Relaxed structures from a DFT study of an O vacancy near the interface of Al2O3 on cation-terminated In0.5Ga0.5As(001)

They can include metastable forms and reference structures, such as a clean host or a free molecule. Learned potentials proposed many of the starting structures, and made any amorphous part.

A periodic cell (Al116As96Ga56H4In56O195), relaxed in HSE06:
523
Lattice="11.849 11.7451 0 -11.849 11.7451 0 0.4268 0.5867 31.418" pbc="T T T"
In -5.352 5.595 0.016
In 0.422 11.833 0.024
In -5.314 17.352 0.033
Ga -2.776 3.101 0.079
O 7.861 10.551 0.126
In -11.334 11.828 0.085
Ga -2.755 14.859 0.113
Ga 2.626 15.027 0.227
Ga 2.678 3.314 0.255
In -0.395 6.562 0.318
In -0.399 18.323 0.268
In -5.708 11.801 0.381
In 6.148 11.778 0.462
Ga -2.963 9.215 0.703
Ga -8.889 9.172 0.84
Ga 2.905 9.176 0.842
Ga 8.975 9.24 0.829
As 4.403 4.74 1.53
As 4.374 16.458 1.506
As -4.205 13.514 1.648
As -1.597 4.676 1.663
As -4.324 7.41 1.737
As 7.65 13.528 1.665
As -1.58 16.449 1.665
As 1.561 7.472 1.842
As -1.393 10.737 1.788
As -10.147 13.404 1.835
As 1.655 13.372 1.802
As -4.306 19.183 1.759
As 1.577 19.212 1.807
As 10.554 10.752 1.868
As -7.391 10.647 1.998
As 4.428 10.622 2.011
In 0.055 3.2 3.118
In 0.058 14.943 3.111
In -5.912 14.986 3.071
In 5.925 14.998 3.068
Ga -2.958 6.052 3.247
Ga 3.12 6.085 3.205
In -5.832 8.953 3.247
Ga -2.831 12.079 3.215
Ga 9.037 12.088 3.226
Ga 3.117 17.819 3.185
In 6.008 8.952 3.272
In 0.034 9.129 3.256
Ga -2.942 17.806 3.261
In 0.102 20.844 3.296
Ga -8.821 12.077 3.402
Ga 2.997 12.086 3.389
As 1.696 4.622 4.629
As -4.211 10.515 4.624
As 7.643 10.521 4.623
As 1.696 16.364 4.623
As -1.524 1.825 4.715
As -4.325 4.605 4.691
As -7.49 7.593 4.717
As -1.544 7.571 4.663
As 4.357 7.592 4.739
As -7.374 13.541 4.724
As 4.461 13.538 4.71
As -1.532 13.564 4.698
As -4.317 16.35 4.689
As -1.527 19.317 4.677
As -10.154 10.529 4.789
As 1.661 10.526 4.761
In 0.106 6.125 6.098
Ga -2.881 9.064 6.139
Ga 8.974 9.067 6.14
In -5.799 11.98 6.125
In 0.048 12.047 6.149
In 6.042 11.985 6.115
In 0.114 17.86 6.109
In 0.058 0.299 6.155
Ga -2.916 3.214 6.19
Ga 3.05 3.216 6.168
In -5.859 6.13 6.154
In 5.996 6.123 6.161
Ga -8.803 9.068 6.229
Ga 3.021 9.078 6.218
Ga -2.912 14.953 6.187
Ga 3.047 14.96 6.163
As 1.679 1.744 7.629
As -1.508 4.689 7.609
As 4.402 4.677 7.645
As -4.259 7.613 7.616
As 1.655 7.588 7.64
As 7.594 7.614 7.616
As -1.527 10.546 7.612
As 10.325 10.548 7.614
As -7.411 10.555 7.637
As 4.426 10.558 7.624
As -4.25 13.455 7.646
As 1.674 13.488 7.623
As 7.594 13.455 7.641
As -1.507 16.427 7.612
As 4.401 16.422 7.639
As 1.663 19.329 7.643
In 0.072 3.21 9.092
Ga 3.039 6.139 9.103
Ga -2.869 6.156 9.077
In -5.843 9.074 9.11
In 0.056 9.077 9.085
In 5.999 9.077 9.098
Ga -8.8 12.02 9.093
Ga -2.874 11.998 9.11
Ga 3.046 12.022 9.088
Ga 8.972 12 9.107
In -5.843 14.948 9.096
In 0.074 14.951 9.095
In 6.004 14.95 9.093
Ga -2.867 17.898 9.078
Ga 3.043 17.879 9.105
In 0.06 20.82 9.083
As -4.235 4.692 10.547
As -10.195 10.55 10.543
As 1.654 10.552 10.542
As -4.234 16.436 10.55
As 1.654 4.698 10.564
As -1.511 7.599 10.576
As 4.418 7.587 10.571
As -4.24 10.53 10.58
As 7.603 10.53 10.572
As -7.442 13.493 10.569
As -1.503 13.47 10.578
As 4.406 13.494 10.564
As 10.344 13.474 10.574
As 1.656 16.44 10.566
As -1.508 19.342 10.575
As 4.421 19.328 10.574
Ga -2.862 3.237 12.015
Ga 3.027 3.234 12.004
Ga -2.888 9.044 12.042
Ga 8.958 9.045 12.036
Ga 3.004 9.053 11.977
In -5.804 12.051 12.021
In 6.043 12.053 12.018
Ga -2.861 14.979 12.017
Ga 3.03 14.978 12.005
Ga 3.004 20.795 11.976
In -5.801 6.148 12.066
In 0.089 6.156 12.079
In 6.045 6.151 12.063
In 0.089 12.005 12.067
In 11.935 12.007 12.062
In 0.091 17.899 12.079
As -7.455 10.522 13.362
As 4.396 10.525 13.365
As 1.648 1.82 13.488
As -1.49 4.66 13.544
As 4.416 4.67 13.486
As -1.531 10.501 13.502
As 10.314 10.503 13.496
As -4.225 13.556 13.492
As 1.654 13.563 13.49
As 7.621 13.559 13.488
As -1.486 16.402 13.543
As 4.419 16.412 13.488
As -4.2 7.585 13.582
As 1.664 7.651 13.554
As -4.202 19.332 13.578
As 1.666 19.394 13.554
Ga -8.777 12.027 14.768
Ga 3.078 12.029 14.775
Ga 3.055 6.13 14.945
In -5.865 9.147 14.883
In 5.988 9.15 14.885
Ga -2.86 12.045 14.904
Ga 8.986 12.05 14.898
Ga 3.06 17.874 14.946
In -5.877 14.954 14.996
In 5.977 14.956 15.002
In 0.083 3.238 15.092
Ga -2.824 6.078 15.081
In -0.035 9.012 15.06
In 0.09 14.982 15.091
Ga -2.827 17.819 15.071
In -0.037 20.759 15.052
As -10.255 10.719 16.226
As 1.599 10.718 16.231
As -4.403 10.767 16.312
As 7.448 10.775 16.312
As -7.331 13.235 16.335
As 4.523 13.24 16.347
As 4.509 7.581 16.379
As 4.508 19.327 16.387
As 1.764 4.715 16.497
As -1.474 13.362 16.49
As 10.364 13.366 16.491
As -4.21 16.297 16.527
As 7.639 16.304 16.537
As 1.768 16.461 16.498
As -1.45 7.459 16.685
As -1.455 19.204 16.671
Ga 2.911 9.07 17.417
Ga 2.901 20.813 17.416
Ga -3.089 9.122 17.507
Ga 8.76 9.123 17.497
Ga -8.766 14.667 17.641
Ga 3.092 14.677 17.651
In -5.428 6.467 17.812
In 6.42 6.459 17.798
In 0.412 0.527 18.01
In 0.425 12.277 18.015
Ga -2.976 14.584 18.008
Ga 8.867 14.587 18.018
O 1.553 8.013 18.175
O 1.534 19.763 18.165
In 0.504 6.208 18.315
In -5.747 12.149 18.282
In 6.105 12.154 18.292
In 0.489 17.958 18.298
O -4.444 8.166 18.429
O 7.39 8.17 18.395
O 1.627 2.143 18.592
O 1.645 13.886 18.602
O -3.99 13.253 18.931
H -2.212 3.727 19.04
O 7.844 13.269 18.952
O -7.492 15.086 18.951
O 4.36 15.102 18.97
H -2.212 15.474 19.031
O -9 10.026 19.095
O 2.858 10.037 19.1
O -3.075 10.188 19.116
O 8.772 10.169 19.12
O 3.404 6.027 19.521
O 3.403 17.792 19.531
Al 1.398 9.008 19.6
O -7.475 12.455 19.597
O 4.389 12.47 19.628
Al 1.384 20.747 19.599
O -6.085 10.267 19.688
O 5.763 10.268 19.685
O 0.749 4.646 19.779
Al 4.609 4.843 19.797
Al -4.593 9.318 19.78
Al 7.248 9.303 19.763
O 0.743 16.39 19.754
Al 4.603 16.607 19.814
O -5.755 17.585 19.788
O 6.101 17.589 19.805
O -0.293 9.363 19.855
O -0.173 11.789 19.935
O 11.651 11.798 19.927
O -0.306 21.114 19.861
Al 1.182 2.978 20.081
Al -1.621 10.651 20.123
Al 10.213 10.655 20.129
Al -7.774 10.799 20.149
Al 1.192 14.732 20.083
Al 4.082 10.808 20.157
O -0.038 6.969 20.474
O -0.046 18.721 20.459
Al -7.434 13.999 20.58
Al 4.416 14.027 20.597
O -0.351 2.525 20.833
Al -3.801 13.236 20.75
Al 8.039 13.259 20.773
O -0.34 14.266 20.83
O -5.535 13.959 20.912
O 6.313 14.008 20.946
Al 3.134 6.823 20.998
O 2.308 8.336 20.959
Al 3.12 18.573 21.018
O 2.29 20.079 20.958
O 2.64 2.944 21.084
O -2.23 12.251 21.119
O 9.596 12.256 21.12
O 2.641 14.712 21.101
O -4.637 8.232 21.236
O 7.23 8.212 21.197
Al 0.484 17.278 21.236
Al 0.487 5.531 21.265
Al -0.801 8.35 21.338
Al -0.806 20.103 21.342
Al -5.633 6.728 21.366
Al 6.24 6.711 21.357
O -2.229 9.519 21.37
O -7.054 15.773 21.381
O 4.782 15.812 21.41
O -2.232 21.292 21.406
O -3.24 14.847 21.512
O 8.603 14.878 21.533
Al -0.375 12.605 21.618
Al 11.451 12.603 21.619
O -8.624 10.633 21.795
O 3.227 10.646 21.813
O -4.451 11.942 21.922
O 7.376 11.968 21.94
Al -5.099 15.425 21.936
Al -1.513 3.307 21.961
O 2.161 5.677 21.997
O 4.594 6.94 21.982
Al -1.512 15.041 21.952
Al 6.768 15.488 21.967
O 2.137 17.415 21.988
O 4.578 18.697 21.988
O -7.502 12.944 22.167
O 4.345 12.982 22.189
O -0.849 16.666 22.235
O -0.863 4.933 22.253
Al 3.117 4.091 22.428
O -10.569 12.677 22.371
O 1.293 12.698 22.387
Al 3.116 15.875 22.447
O -4.875 17.182 22.358
O 6.954 17.256 22.419
O -1.895 7.429 22.516
Al -3.319 8.582 22.484
O 0.377 9.057 22.525
Al 2.192 9.268 22.474
O -1.916 19.147 22.472
Al -3.318 20.304 22.494
O 0.374 20.797 22.532
Al 2.192 21.009 22.475
Al -5.823 12.827 22.617
Al 6.023 12.877 22.626
Al -2.814 11.548 22.804
Al 9.02 11.502 22.803
Al -8.943 12.121 22.809
Al 2.915 12.144 22.811
O 10.903 11.442 23.004
O -0.928 11.455 23.015
O -0.802 2.334 23.26
O -0.795 14.081 23.263
O -5.284 14.421 23.38
O 6.558 14.473 23.404
Al -1.54 6.045 23.532
Al -1.52 17.789 23.493
O 1.657 3.739 23.589
O 2.939 8.122 23.628
O -3.191 10.006 23.645
O 1.677 15.504 23.628
O 2.928 19.867 23.632
O 4.201 4.777 23.683
O 8.585 9.968 23.661
O 4.226 16.559 23.727
Al 1.071 2.06 23.778
Al 3.854 6.577 23.78
Al -0.021 10.219 23.811
Al 1.074 13.825 23.797
O -4.205 19.435 23.837
Al -0.007 21.978 23.811
Al 3.918 18.377 23.859
O -4.048 7.787 23.969
O -2.972 12.929 23.971
O 8.889 12.908 23.958
Al -4.496 17.728 24.035
Al -4.625 6.125 24.129
O 1.797 10.322 24.087
O 1.823 22.089 24.061
O -2.843 16.922 24.244
O -2.897 5.217 24.262
O -9.029 13.056 24.341
O -0.003 6.33 24.427
O -5.651 12.16 24.361
O 6.208 12.217 24.391
O 2.831 13.012 24.374
O -0.052 18.123 24.437
Al -4.502 13.477 24.634
Al 7.388 13.511 24.607
Al 1.259 5.078 24.716
O 5.308 6.807 24.748
Al 1.24 16.889 24.716
O 5.446 18.772 24.651
Al -1.501 13.443 24.916
Al 10.347 13.445 24.918
Al -3.011 8.892 25.034
Al 8.226 8.945 25.098
Al 2.467 8.994 25.089
Al 2.435 20.736 25.095
O 0.274 1.455 25.227
O 2.685 5.943 25.247
O -0.909 9.513 25.196
O 0.278 13.227 25.249
Al 5.087 16.274 25.237
Al -6.772 16.475 25.238
O -5.002 16.546 25.243
O 2.676 17.731 25.246
O -0.796 21.315 25.233
O 6.809 16.574 25.272
O 6.401 9.554 25.405
O -2.125 7.415 25.566
O -2.334 19.309 25.56
Al -3.288 4.158 25.695
Al -0.287 7.671 25.732
Al -3.284 15.877 25.716
Al -0.405 19.529 25.709
O -1.562 3.383 25.791
Al -6.303 8.459 25.793
Al -5.836 11.109 25.822
O -1.585 15.107 25.787
Al 5.452 8.16 25.902
Al 6.124 11.234 25.872
Al 3.712 13.177 25.904
Al -8.147 13.285 25.865
O 7.882 14.28 26.048
O 4.656 14.726 25.985
O -7.225 14.852 25.959
O -3.999 14.256 26.083
O 1.307 8.34 26.205
O 3.784 8.771 26.211
O 1.276 20.079 26.213
O 3.76 20.503 26.204
O 1.104 4.295 26.304
O -2.066 12.238 26.282
O 9.786 12.261 26.293
O 1.071 16.083 26.298
O -7.26 11.914 26.538
O -3.166 9.627 26.641
O 4.618 11.804 26.567
O 8.643 9.71 26.689
Al 10.331 10.519 26.698
Al 0.77 1.061 26.833
Al -1.505 10.534 26.757
O 4.57 17.114 26.842
O 4.584 5.413 26.921
Al 0.755 12.816 26.86
Al 2.675 5.13 27.001
O 0.279 11.179 27.031
Al 2.664 16.884 26.993
Al -0.364 3.671 27.093
Al -2.299 6.543 27.084
O -0.548 6.47 27.085
O 6.632 7.482 27.086
O -5.239 7.603 27.056
O 2.418 13.229 27.143
O -9.444 13.302 27.11
Al -0.391 15.424 27.08
O -0.661 18.318 27.051
Al -2.424 18.386 27.059
O 0.291 22.932 27.059
O -4.911 12.015 27.164
O 6.986 12.075 27.216
O -3.093 5.02 27.256
O -3.076 16.771 27.266
Al -3.4 12.974 27.363
Al 8.498 13.051 27.389
Al 2.685 8.125 27.606
Al 2.677 19.868 27.587
Al 4.878 15.444 27.748
Al -6.972 15.476 27.727
O -0.278 2.066 27.869
O -0.297 13.826 27.876
O 2.017 6.481 27.98
Al -4.06 8.737 28.022
Al 7.699 8.842 28.034
Al 5.633 18.149 28.042
O 1.992 18.225 27.981
Al 5.664 6.358 28.143
O 3.129 3.867 28.215
O -0.9 9.396 28.167
O 3.132 15.584 28.187
O -0.969 21.199 28.201
Al -6.44 12.241 28.286
O -2.845 7.386 28.446
O 4.239 7.604 28.411
Al 5.46 12.162 28.366
O 6.273 16.418 28.443
Al 0.327 17.959 28.437
O 4.255 19.389 28.412
Al 0.397 6.164 28.507
O 6.147 9.708 28.476
O -6.937 13.925 28.47
O 4.945 13.881 28.491
O -2.997 14.37 28.544
O 8.716 14.422 28.547
O -5.53 16.375 28.466
O -2.932 19.208 28.467
Al 0.426 10.429 28.6
Al 0.43 22.149 28.599
O -0.024 4.469 28.705
O 2.033 9.566 28.658
O -5.465 9.746 28.706
Al -8.759 13.756 28.745
Al -3.795 15.937 28.724
Al 7.992 15.979 28.721
O -0.066 16.251 28.672
O 2.028 21.289 28.675
O -2.694 11.979 28.794
O 9.281 12.076 28.848
Al 3.11 13.728 28.768
O -8.118 11.944 29.103
O 3.765 11.937 29.158
Al 10.658 13.097 29.248
Al -1.395 13.158 29.188
Al -1.711 8.423 29.446
Al -6.532 8.582 29.468
Al 5.258 8.584 29.452
O -3.182 9.446 29.454
O 8.52 9.517 29.501
Al -1.796 20.217 29.451
Al -4.003 10.973 29.609
O -5.592 7.096 29.722
O -0.282 7.168 29.704
Al -8.759 10.503 29.741
O -0.12 11.774 29.67
O -0.34 18.94 29.672
O -0.024 23.489 29.725
O 6.221 7.113 29.772
Al 3.081 10.502 29.754
Al 8.098 11.16 29.776
O 6.552 12.049 29.836
O -5.365 12.152 29.762
O 1.741 2.134 29.923
O 1.727 13.875 29.903
Al 0.615 15.255 30.003
Al 0.653 3.518 30.058
O -3.545 4.735 30.446
O -3.521 16.462 30.445
O -0.949 2.656 30.563
O -7.597 9.417 30.567
O 4.217 9.402 30.585
O -0.983 14.408 30.551
H -7.709 15.003 30.693
H 4.11 14.989 30.671
O 1.499 4.646 31.091
O 1.458 16.368 31.061
O -1.346 8.734 31.196
O -9.649 10.784 31.229
O 2.147 10.785 31.213
O -1.38 20.509 31.188
O -3.786 10.964 31.414
